Relaxed structures from a DFT study of interstitial H near the interface of amorphous Al2O3 on amorphous InGa3Zn2O8

They can include metastable forms and reference structures, such as a clean host or a free molecule. Learned potentials proposed many of the starting structures, and made any amorphous part.

A periodic cell (Al104Ga60HIn20O316Zn40, charge -1), relaxed in HSE06:
541
Lattice="11 11 0 -11 11 0 0 0 25.3497" pbc="T T T"
Ga -2.628 3.945 0.215
O -3.138 9.362 0.214
O 7.859 9.363 0.219
Ga -2.631 14.949 0.216
O 0.276 9.901 0.269
O 0.271 20.901 0.268
In 2.528 3.9 0.39
In 2.525 14.892 0.389
O -5.388 7.181 0.702
O 5.605 7.189 0.692
Zn -3.466 11.31 0.696
Zn 7.524 11.309 0.699
Zn -7.415 11.69 0.668
Zn 3.586 11.686 0.671
Ga -1.422 9.088 0.921
Ga -5.463 16.242 0.945
Ga 5.533 16.231 0.943
Ga -1.426 20.089 0.922
Ga 3.436 7.334 0.98
Ga 3.424 18.325 0.977
O -2.057 5.499 1.139
O 3.68 5.466 1.113
O -2.07 16.508 1.136
O 3.676 16.46 1.105
In -0.026 6.195 1.24
O 1.509 7.719 1.175
O -5.225 14.193 1.19
O 5.77 14.184 1.187
In -0.037 17.192 1.237
O 1.5 18.715 1.173
O -2.015 2.866 1.586
Zn -0.067 2.886 1.647
O -2.016 13.875 1.589
O 0.329 0.996 1.724
O -7.731 10.132 1.739
O 0.325 11.992 1.735
O -8.044 13.312 1.666
O 2.956 13.308 1.67
Zn -0.068 13.881 1.658
O 3.266 10.134 1.75
Zn -9.573 9.702 1.881
Zn 1.422 9.704 1.892
O -2.028 10.549 2.126
O 8.966 10.549 2.137
O -4.728 11.367 2.183
O 6.264 11.362 2.188
O 0.731 4.488 2.344
O -1.131 7.806 2.323
O 0.716 15.494 2.349
O -1.137 18.809 2.325
Ga -4.954 13.112 2.613
Ga 6.028 13.108 2.614
O -7.082 7.817 2.732
O 3.922 7.824 2.744
O -5.026 5.509 2.776
Zn -2.702 6.422 2.764
O -5.025 16.529 2.781
Zn -2.713 17.424 2.766
O -3.765 8.011 3.068
O 7.229 8.015 3.096
Ga -0.735 11.394 3.143
Ga 10.274 11.399 3.127
Zn -2.317 3.675 3.27
Ga -5.396 7.293 3.289
Ga 5.598 7.302 3.327
Zn -2.303 14.681 3.28
Ga -7.163 9.893 3.449
Ga 3.828 9.899 3.463
In -3.724 10.016 3.458
In 7.264 10.02 3.469
Ga -8.18 13.034 3.451
Ga 2.811 13.033 3.456
O 0.358 9.851 3.594
O 0.364 20.857 3.584
O 0.93 6.744 3.885
O -3.715 13.468 3.919
O 7.276 13.456 3.919
O -6.356 13.554 3.851
O 4.638 13.552 3.857
Zn -6.241 15.589 3.899
Zn 4.761 15.598 3.922
O 0.929 17.748 3.896
Ga -0.308 8.094 3.966
Ga -0.304 19.103 3.958
Ga 1.255 4.831 4.078
O -8.141 11.373 4.132
O 2.841 11.373 4.143
Ga 1.245 15.834 4.083
O -1.01 1.846 4.281
O -2.331 5.244 4.296
Zn 2.785 7.153 4.28
O -1.009 12.854 4.286
O -2.324 16.257 4.3
Zn 2.791 18.149 4.279
O -5.59 9.756 4.366
O 5.398 9.767 4.39
O 1.764 2.972 4.577
O 1.752 13.978 4.569
O 3.091 5.232 4.656
O 3.082 16.231 4.662
O -2.388 10.693 4.92
O 8.598 10.683 4.945
O -8.047 8.93 4.992
O 2.935 8.931 5.006
O -5.864 7.212 5.114
O 5.115 7.234 5.147
Zn -9.406 10.347 5.114
Zn 1.578 10.353 5.135
Ga -2.719 12.536 5.215
Ga 8.279 12.526 5.203
O -1.01 8.025 5.628
Ga -5.563 13.467 5.572
Ga 5.438 13.461 5.574
O -5.13 15.271 5.615
O 5.87 15.262 5.627
O -0.976 19.061 5.635
O 0.509 4.709 5.812
O 0.499 15.709 5.821
Zn -0.344 2.939 5.879
Ga -6.38 8.844 5.943
Zn -0.341 13.927 5.891
Ga 4.58 8.858 5.972
O -4.397 12.16 6.069
O 6.608 12.16 6.094
In -3.233 4.986 6.195
In -3.226 15.988 6.201
Zn 4.767 5.871 6.407
Zn 4.766 16.907 6.429
O -2.282 2.858 6.488
In 2.414 3.864 6.531
O -2.291 13.9 6.483
In 2.408 14.857 6.526
Zn -0.285 6.342 6.584
Zn -0.279 17.351 6.569
In -1.913 9.598 6.695
In 9.076 9.589 6.704
O 0.535 10.277 6.698
O 4.012 13.44 6.746
O 0.58 21.319 6.699
O -6.973 13.449 6.764
O -6.472 10.433 6.97
O 4.503 10.451 6.989
O -3.946 9.171 7.191
O 7.063 9.194 7.235
Ga -4.692 10.832 7.348
O -1.829 5.68 7.445
Ga 6.271 10.834 7.37
O 0.934 13.479 7.44
O -1.869 16.811 7.438
O 0.921 2.502 7.453
O 1.276 7.068 7.504
O 1.273 18.08 7.498
O -4.73 17.034 7.641
O 3.59 5.107 7.732
O -4.713 6.021 7.65
O -6.806 8.01 7.707
O 3.595 16.091 7.731
O 4.185 8.062 7.778
Ga 0.786 8.753 7.815
Zn -9.52 11.638 7.76
Zn 1.377 11.587 7.828
Ga 0.822 19.778 7.786
O -2.162 11.333 7.981
O 8.841 11.287 8.073
O -0.961 8.859 8.488
Ga -6.552 12.891 8.472
Ga 4.388 12.903 8.457
In -2.955 13.245 8.518
In 8.02 13.237 8.485
O -0.917 19.919 8.498
Ga -7.176 9.746 8.612
Zn 2.848 6.725 8.694
Ga 3.814 9.806 8.672
O -4.881 12.123 8.7
O 6.093 12.175 8.691
Zn 2.848 17.711 8.685
In -4.822 7.833 8.788
In 6.143 7.835 8.78
O -8.98 9.499 8.924
O 1.996 9.506 8.92
O -7.885 11.734 8.868
O 3.095 11.721 8.907
Ga -5.57 15.842 8.932
Ga 5.42 15.831 8.936
O -3.891 15.025 9.033
O -3.906 3.998 9.067
Ga 0.344 2.764 9.232
Zn -2.278 5.207 9.241
Ga 0.347 13.727 9.224
Zn -2.216 16.165 9.199
O -1.379 3.23 9.537
O -1.332 14.332 9.486
O -5.653 9.598 9.645
O 5.437 9.707 9.633
O -6.518 14.303 9.641
O 4.461 14.294 9.646
O 0.247 0.889 9.7
O 0.166 11.86 9.66
O 1.604 3.965 9.841
Ga -1.66 10.82 9.777
Ga 9.594 10.939 9.767
O 1.6 14.95 9.84
O -3.202 7.181 9.942
Ga -1.527 18.945 9.934
O -6.154 6.296 9.959
O 4.859 6.303 9.962
Ga -1.527 7.95 9.996
H -3.151 9.894 10
O -3.243 18.347 9.976
O -0.905 6.264 10.363
Zn 1.779 11.002 10.375
Zn -9.079 11.053 10.356
O -0.948 17.276 10.363
Zn -4.569 11.041 10.537
O -2.756 12.213 10.53
Zn 6.282 11.245 10.552
O 8.211 11.999 10.562
O 2.105 17.917 10.635
O 2.158 6.917 10.673
Ga 3.082 3.361 10.822
Ga 3.065 14.352 10.835
O -1.214 20.496 11.009
O -0.966 9.441 11.051
In 0.747 5.43 11.176
In 0.722 16.423 11.153
O 2.921 9.824 11.345
O -8.069 9.815 11.37
O -8.533 12.77 11.539
O 2.432 12.762 11.545
In -1.854 2.575 11.663
In -1.828 13.644 11.664
Zn -3.167 17.32 11.74
Zn -3.149 6.284 11.768
Ga 4.422 6.376 11.758
Ga 4.451 17.363 11.761
Ga 2.203 8.29 11.945
Ga 2.198 19.275 11.909
O -0.018 3.54 11.985
O 3.561 4.67 12.045
O -5.592 11.933 12.026
O -0.002 14.566 12.002
O 3.58 15.66 12.048
O 5.334 12.025 12.069
O -2.775 4.432 12.175
O -2.766 15.483 12.179
O -4.908 6.902 12.419
O 6.071 6.915 12.411
Zn -7.271 11.149 12.501
Zn 3.661 11.19 12.485
Ga 1.121 1.548 12.841
O -0.668 1.102 12.853
Ga -1.082 9.079 12.874
O -0.682 12.132 12.871
Ga 1.1 12.556 12.857
Ga -1.139 20.096 12.858
O 3.516 7.474 13.005
O -2.472 7.839 12.953
O 3.509 18.46 12.979
O -2.497 18.843 12.973
O 0.638 19.325 13.013
O 0.684 8.307 13.08
O 0.63 5.631 13.303
O 0.643 16.653 13.286
Ga -4.779 12.828 13.371
Ga 6.206 12.84 13.425
Ga -4.224 8.232 13.546
Ga 6.744 8.238 13.545
O -8.966 11.096 13.544
O 1.999 11.086 13.551
O -2.948 13.12 13.641
O 8.05 13.088 13.628
Al 0.068 4.038 13.698
O -4.992 14.639 13.657
O 6.018 14.65 13.706
Al 0.087 15.066 13.719
O -4.39 10.019 13.8
O 6.588 10.031 13.798
Zn -6.849 15.141 13.771
Al -3.163 15.07 13.848
Zn 4.146 15.138 13.779
Al -3.155 4.064 13.857
O 1.309 2.858 14.088
O 1.322 13.871 14.092
Al 0.732 7.022 14.322
Al 0.731 18.054 14.287
O -1.254 10.02 14.448
O 9.738 10.02 14.445
O -1.432 4.004 14.617
Ga -1.53 11.95 14.594
Ga 9.473 11.94 14.595
O -1.426 15.036 14.618
O -3.464 5.592 14.809
Al -7.225 7.491 14.817
Al 3.771 7.489 14.842
O -3.477 16.588 14.81
O 4.247 5.697 15.032
O 4.247 16.705 15.03
O -5.189 7.607 15.099
O 5.806 7.607 15.106
O -7.588 9.288 15.099
O 3.403 9.289 15.113
O -5.451 12.349 15.099
O 5.548 12.351 15.136
Al -8.938 10.476 15.163
Al 2.053 10.474 15.173
O 2.131 6.761 15.294
Al -4.484 10.841 15.321
Al 6.511 10.834 15.333
O 2.129 17.782 15.269
O -0.635 18.276 15.342
O -0.639 7.269 15.365
O 3.341 3.421 15.506
O 3.343 14.431 15.515
Al -5.082 5.787 15.635
Al -5.088 16.786 15.641
Al -2.196 17.485 15.74
Al -2.206 6.493 15.77
O -0.418 1.895 15.909
Al 1.492 2.511 15.858
Al 2.608 5.108 15.903
Al -1.002 8.995 15.948
O -2.895 11.374 15.919
O 8.104 11.366 15.922
O -0.417 12.909 15.911
Al 1.492 13.517 15.863
Al 2.602 16.126 15.897
Al -1.004 19.991 15.948
O 0.727 20.653 16.04
O 0.907 4.273 16.141
O -2.687 8.223 16.101
O 0.723 9.656 16.057
O -8.662 11.962 16.058
O 2.337 11.966 16.061
O 0.908 15.286 16.131
O -2.686 19.208 16.101
Al -6.152 13.683 16.156
Al 4.843 13.696 16.177
Al -1.105 3.559 16.409
Al -1.111 14.568 16.407
O -5.211 9.805 16.523
O 5.788 9.796 16.531
O -5.121 15.114 16.48
O 5.877 15.125 16.496
Al -4.36 8.217 16.743
Al 6.642 8.207 16.747
Al -6.873 9.355 16.736
Al 4.122 9.354 16.747
O -1.936 5.169 16.947
O -1.941 16.181 16.944
O -2.823 2.864 16.962
O -6.864 7.648 17.024
O 4.125 7.644 17.02
O -2.821 13.87 16.965
O -4.223 6.375 17.175
O -4.244 17.367 17.186
Al -3.6 4.409 17.371
Al -3.605 15.415 17.367
Al -2.928 12.21 17.483
Al 8.069 12.205 17.486
O 2.734 5.303 17.642
O -8.033 10.197 17.635
O 2.965 10.2 17.645
O 2.729 16.317 17.636
O -6.581 12.935 17.656
O 4.411 12.944 17.672
O 1.648 2.525 17.819
Al 1.216 9.621 17.787
O 1.647 13.535 17.818
Al 1.219 20.621 17.772
Al -8.212 12.025 17.921
Al 2.782 12.027 17.928
O -0.71 9.112 18.12
O -0.712 20.111 18.102
O -0.592 3.457 18.229
Al 1.268 4.343 18.232
Al 2.965 6.978 18.161
O 1.503 7.956 18.24
O -0.593 14.465 18.226
Al 1.269 15.352 18.231
Al 2.971 17.988 18.163
O 1.504 18.96 18.236
O -4.354 11.613 18.336
O 6.641 11.611 18.337
O -4.061 8.534 18.47
O 6.939 8.53 18.474
O -1.531 11.815 18.491
O 9.47 11.812 18.49
Al 0.035 1.8 18.557
O 0.217 5.738 18.576
O -10.009 11.193 18.602
O 0.991 11.202 18.605
Al 0.032 12.808 18.557
O 0.214 16.743 18.571
Al -3.649 6.833 18.936
Al -3.65 17.829 18.94
Al -1.428 5.059 18.958
Al -0.147 7.435 18.955
Al -1.43 16.064 18.957
Al -0.147 18.437 18.952
O -3.395 4.781 19.089
O -1.906 6.864 19.085
O -3.395 15.783 19.088
O -1.906 17.868 19.093
Al -5.754 12.548 19.208
Al 5.242 12.546 19.216
Al -1.434 10.249 19.348
Al 9.569 10.245 19.342
Al -4.517 10.06 19.391
Al 6.481 10.057 19.395
O 4.821 9.357 19.646
O -6.173 9.357 19.652
O -7.484 11.927 19.663
O 3.511 11.926 19.672
O 3.565 6.814 19.791
O 3.564 17.817 19.793
O 1.956 4.26 20.039
O 1.956 15.265 20.038
O -4.939 6.442 20.093
O 6.06 6.441 20.098
O -4.936 13.91 20.128
O 6.062 13.909 20.132
O -2.931 10.073 20.224
O 8.073 10.077 20.22
O 0.569 1.882 20.272
O 0.566 12.889 20.272
Al -9.918 11.139 20.486
Al 1.078 11.147 20.488
Al -4.762 15.699 20.521
Al 6.238 15.7 20.521
Al -5.993 7.835 20.642
Al 5.005 7.835 20.637
O -8.795 9.74 20.595
O 2.193 9.738 20.591
O -5.172 11.464 20.625
O 5.831 11.462 20.628
O -1.123 4.707 20.683
O 0.286 7.492 20.675
Al -7.121 10.466 20.676
Al 3.869 10.457 20.677
O -1.121 15.707 20.682
O 0.292 18.494 20.671
Al 3.026 5.486 20.794
O -0.466 10.321 20.784
Al 3.026 16.489 20.796
O -0.461 21.311 20.777
Al 1.402 3.052 21.219
Al 1.4 14.057 21.219
O 4.454 4.591 21.372
O 4.455 15.595 21.374
Al 0.147 5.824 21.531
Al 1.824 8.145 21.53
Al -4.331 12.822 21.478
Al 6.67 12.821 21.479
Al 0.146 16.827 21.53
Al 1.83 19.144 21.53
O -4.649 8.592 21.606
O 6.35 8.602 21.593
O 1.906 6.251 21.918
O -7.31 8.217 21.887
O 3.688 8.226 21.882
Al -3.292 9.575 21.888
Al 7.709 9.579 21.884
O 1.904 17.25 21.92
O -3.727 4.88 22.031
O -2.658 13.349 21.977
O 8.342 13.35 21.976
O -3.726 15.879 22.03
Al -2.042 4.22 22.143
Al -2.04 15.221 22.143
O -8.23 13.445 22.236
O 2.768 13.45 22.237
O -9.897 11.38 22.282
O 1.103 11.384 22.284
O 0.52 3.994 22.388
O 0.516 14.993 22.391
O -6.989 10.941 22.478
O 4.006 10.942 22.476
Al -0.28 10.171 22.596
Al -6.782 14.381 22.642
Al 4.218 14.383 22.642
Al -0.28 21.169 22.592
O -1.81 9.057 22.721
O -1.811 20.059 22.718
O -1.115 6.037 22.77
O 7.203 11.101 22.847
O -5.29 13.453 22.837
O 5.709 13.45 22.838
O -1.118 17.041 22.765
O -3.799 11.099 22.85
O 0.904 8.816 23.036
Al -8.429 11.825 23.035
Al 2.57 11.83 23.037
O 0.902 19.814 23.034
Al -4.347 5.772 23.438
O -5.914 6.401 23.419
O 5.085 6.406 23.404
Al -4.349 16.774 23.434
Al -1.665 7.474 23.545
Al -6.706 7.92 23.484
Al 4.293 7.923 23.478
Al -5.531 10.813 23.516
Al 5.468 10.816 23.509
Al -2.475 12.36 23.461
Al 8.527 12.361 23.461
Al -1.668 18.476 23.542
O -1.674 3.779 23.935
O -0.972 11.48 23.871
O 10.029 11.48 23.867
O -1.676 14.784 23.936
O -3.338 7.112 24.027
O -3.342 18.116 24.022
Al 0.091 3.98 24.056
O -5.537 9.152 24.14
O 5.465 9.155 24.131
Al 0.089 14.977 24.06
O -6.894 14.484 24.401
O 4.105 14.48 24.401
O 2.965 8.03 24.634
O 2.96 19.026 24.634
O -8.848 11.564 24.689
O 2.153 11.567 24.692
O -4.305 4.587 24.823
Al 1.129 8.394 24.779
Al -5.235 13.596 24.76
Al 5.765 13.591 24.759
O -4.307 15.593 24.822
Al 1.123 19.39 24.777
O -5.829 11.867 24.895
O 5.171 11.863 24.896
O -3.419 12.911 24.861
O 7.58 12.908 24.861
O 0.967 5.157 25.012
O -0.659 7.71 24.988
Al 6.652 8.195 25.045
O 0.964 16.155 25.014
O -0.664 18.71 24.987
O 0.563 2.603 25.056
Al -4.346 8.191 25.052
O 0.562 13.601 25.063
Al 0.439 0.759 25.209
Al 0.439 11.758 25.218
